Relaxed structures: R-3m Bi(0001) on Fd-3m C(111)

4 cells of Bi(0001) on 13 of C(111), with [11-20] along [3-41]; the film is strained by +0.3% and +0.3% in the plane and −0.2% along its normal. The learned potential PET-MAD placed the film on the substrate, for up to three pairs of terminations. DFT then relaxed up to 6 Å on each side of the interface, with the rest of the substrate held and the rest of the film rigid, and the same atoms of each slab alone.

The slab of Fd-3m C(111) alone (C182H13), relaxed in r2SCAN+rVV10:
195
Lattice="-2.5165 8.7173 0 -6.2911 -6.5379 0 0 0 28" pbc="T T F"
H -6.29 -3.632 6.945
H -3.773 -3.632 6.945
H -7.548 -1.453 6.945
H -5.031 -1.453 6.945
H -2.515 -1.453 6.945
H -6.29 0.726 6.945
H -3.773 0.726 6.945
H -1.257 0.726 6.945
H -7.548 2.905 6.945
H -5.031 2.905 6.945
H -2.515 2.905 6.945
H -3.773 5.085 6.945
H -2.515 7.264 6.945
C -6.291 -3.633 8.045
C -3.774 -3.633 8.045
C -7.549 -1.453 8.045
C -5.032 -1.453 8.045
C -2.516 -1.453 8.045
C -6.291 0.726 8.045
C -3.774 0.726 8.045
C -1.258 0.726 8.045
C -7.549 2.905 8.045
C -5.032 2.905 8.045
C -2.516 2.905 8.045
C -3.774 5.085 8.045
C -2.516 7.264 8.045
C -6.291 -5.086 8.529
C -5.032 -2.906 8.529
C -6.291 -0.727 8.529
C -3.774 -0.727 8.529
C -1.258 -0.727 8.529
C -7.549 1.452 8.529
C -5.032 1.452 8.529
C -2.516 1.452 8.529
C -6.29 3.632 8.529
C -3.774 3.632 8.529
C -1.258 3.632 8.529
C -5.032 5.811 8.529
C -2.516 5.811 8.529
C -6.291 -5.085 10.071
C -5.033 -2.906 10.071
C -6.291 -0.727 10.071
C -3.775 -0.727 10.071
C -1.258 -0.727 10.071
C -7.549 1.453 10.071
C -5.033 1.453 10.071
C -2.516 1.453 10.071
C -6.291 3.632 10.071
C -3.775 3.632 10.071
C -1.258 3.632 10.071
C -5.033 5.811 10.071
C -2.516 5.811 10.071
C -5.033 -4.359 10.583
C -6.291 -2.18 10.583
C -3.774 -2.18 10.583
C -7.549 0 10.583
C -5.033 0 10.583
C -2.516 0 10.583
C 0 -0.001 10.583
C -6.291 2.179 10.583
C -3.774 2.179 10.583
C -1.258 2.179 10.583
C -5.033 4.358 10.583
C -2.516 4.358 10.583
C -3.774 6.538 10.583
C -5.033 -4.359 12.121
C -6.291 -2.179 12.121
C -3.775 -2.179 12.121
C -7.549 0 12.121
C -5.033 0 12.121
C -2.517 0 12.121
C 0 0 12.121
C -6.291 2.179 12.121
C -3.775 2.179 12.121
C -1.258 2.179 12.121
C -5.033 4.359 12.121
C -2.517 4.359 12.121
C -3.775 6.538 12.121
C -6.291 -3.632 12.634
C -3.775 -3.632 12.634
C -7.549 -1.453 12.634
C -5.033 -1.453 12.634
C -2.517 -1.453 12.634
C -6.291 0.726 12.634
C -3.775 0.726 12.634
C -1.258 0.726 12.634
C -7.549 2.906 12.634
C -5.033 2.906 12.634
C -2.517 2.906 12.634
C -3.775 5.085 12.634
C -2.517 7.264 12.634
C -6.291 -3.632 14.175
C -3.775 -3.632 14.175
C -7.549 -1.453 14.175
C -5.033 -1.453 14.175
C -2.517 -1.453 14.175
C -6.291 0.726 14.175
C -3.775 0.726 14.175
C -1.258 0.726 14.175
C -7.549 2.906 14.175
C -5.033 2.906 14.175
C -2.517 2.906 14.175
C -3.775 5.085 14.175
C -2.517 7.264 14.175
C -6.291 -5.085 14.689
C -5.033 -2.906 14.689
C -6.291 -0.726 14.689
C -3.775 -0.726 14.689
C -1.258 -0.726 14.689
C -7.549 1.453 14.689
C -5.033 1.453 14.689
C -2.517 1.453 14.689
C -6.291 3.632 14.689
C -3.775 3.632 14.689
C -1.258 3.632 14.689
C -5.033 5.812 14.689
C -2.517 5.812 14.689
C -6.291 -5.085 16.23
C -5.033 -2.906 16.23
C -6.291 -0.726 16.23
C -3.775 -0.726 16.23
C -1.258 -0.726 16.23
C -7.549 1.453 16.23
C -5.033 1.453 16.23
C -2.517 1.453 16.23
C -6.291 3.632 16.23
C -3.775 3.632 16.23
C -1.258 3.632 16.23
C -5.033 5.812 16.23
C -2.517 5.812 16.23
C -5.033 -4.359 16.744
C -6.291 -2.179 16.744
C -3.775 -2.179 16.744
C -7.549 0 16.744
C -5.033 0 16.744
C -2.517 0 16.744
C 0 0 16.744
C -6.291 2.179 16.744
C -3.775 2.179 16.744
C -1.258 2.179 16.744
C -5.033 4.359 16.744
C -2.517 4.359 16.744
C -3.775 6.538 16.744
C -3.772 -2.188 18.228
C -7.536 0.025 18.242
C -6.291 2.184 18.232
C -3.772 2.17 18.232
C -3.779 6.515 18.221
C -6.292 -2.151 18.257
C -1.249 2.192 18.261
C -2.523 8.687 18.326
C -5.052 -4.359 18.39
C -5.028 0 18.376
C -2.502 0.002 18.398
C -5.033 4.349 18.389
C -2.504 4.362 18.387
C -6.334 -3.556 18.797
C -3.783 -3.587 18.828
C -5.025 -1.538 18.801
C -2.51 -1.536 18.806
C -7.502 -1.365 18.797
C -6.297 0.796 18.775
C -3.769 0.772 18.827
C -1.214 0.788 18.841
C -7.56 2.807 18.828
C -5.032 2.826 18.804
C -2.513 2.814 18.807
C -3.773 5.126 18.825
C -2.526 7.162 18.76
C -3.78 -3.05 20.346
C -5.053 -2.144 20.347
C -2.525 -2.141 20.341
C -6.304 1.295 20.332
C -5.032 2.219 20.345
C -3.771 5.661 20.345
C -2.503 6.569 20.312
C -6.338 -3.076 20.439
C -7.513 -0.908 20.392
C -3.763 1.295 20.354
C -1.208 1.271 20.424
C -7.561 2.224 20.438
C -2.501 2.202 20.355
C -6.23 -4.491 20.863
C -6.259 -0.12 20.863
C -1.296 4.218 20.881
C -2.544 7.971 20.871
C -5.004 -5.104 21.033
C -5.059 -0.769 21.024
C -1.244 -0.115 21.028
C -2.512 3.577 21.026
C -2.547 -0.787 21.075
C -3.754 -0.08 21.078
C -5.024 3.607 21.062
C -6.267 4.313 21.069
C -3.771 4.289 21.063

The strained slab of R-3m Bi(0001) alone (Bi24), relaxed in r2SCAN+rVV10:
24
Lattice="-2.5165 8.7173 0 -6.2911 -6.5379 0 0 0 23.04" pbc="T T F"
Bi -4.655 0.141 6.597
Bi -1.51 3.41 6.597
Bi -5.914 4.499 6.596
Bi -2.768 7.769 6.597
Bi -5.912 -4.937 8.216
Bi -2.766 -1.669 8.215
Bi -7.17 -0.579 8.215
Bi -4.025 2.691 8.216
Bi -5.282 -2.377 10.701
Bi -2.136 0.892 10.7
Bi -6.54 1.981 10.701
Bi -3.394 5.25 10.701
Bi -4.65 0.173 12.303
Bi -1.504 3.442 12.303
Bi -5.908 4.531 12.303
Bi -2.763 7.8 12.303
Bi -5.91 -4.899 14.844
Bi -2.764 -1.63 14.844
Bi -7.168 -0.54 14.844
Bi -4.023 2.729 14.844
Bi -5.279 -2.36 16.437
Bi -2.134 0.909 16.437
Bi -6.537 1.998 16.437
Bi -3.392 5.267 16.437
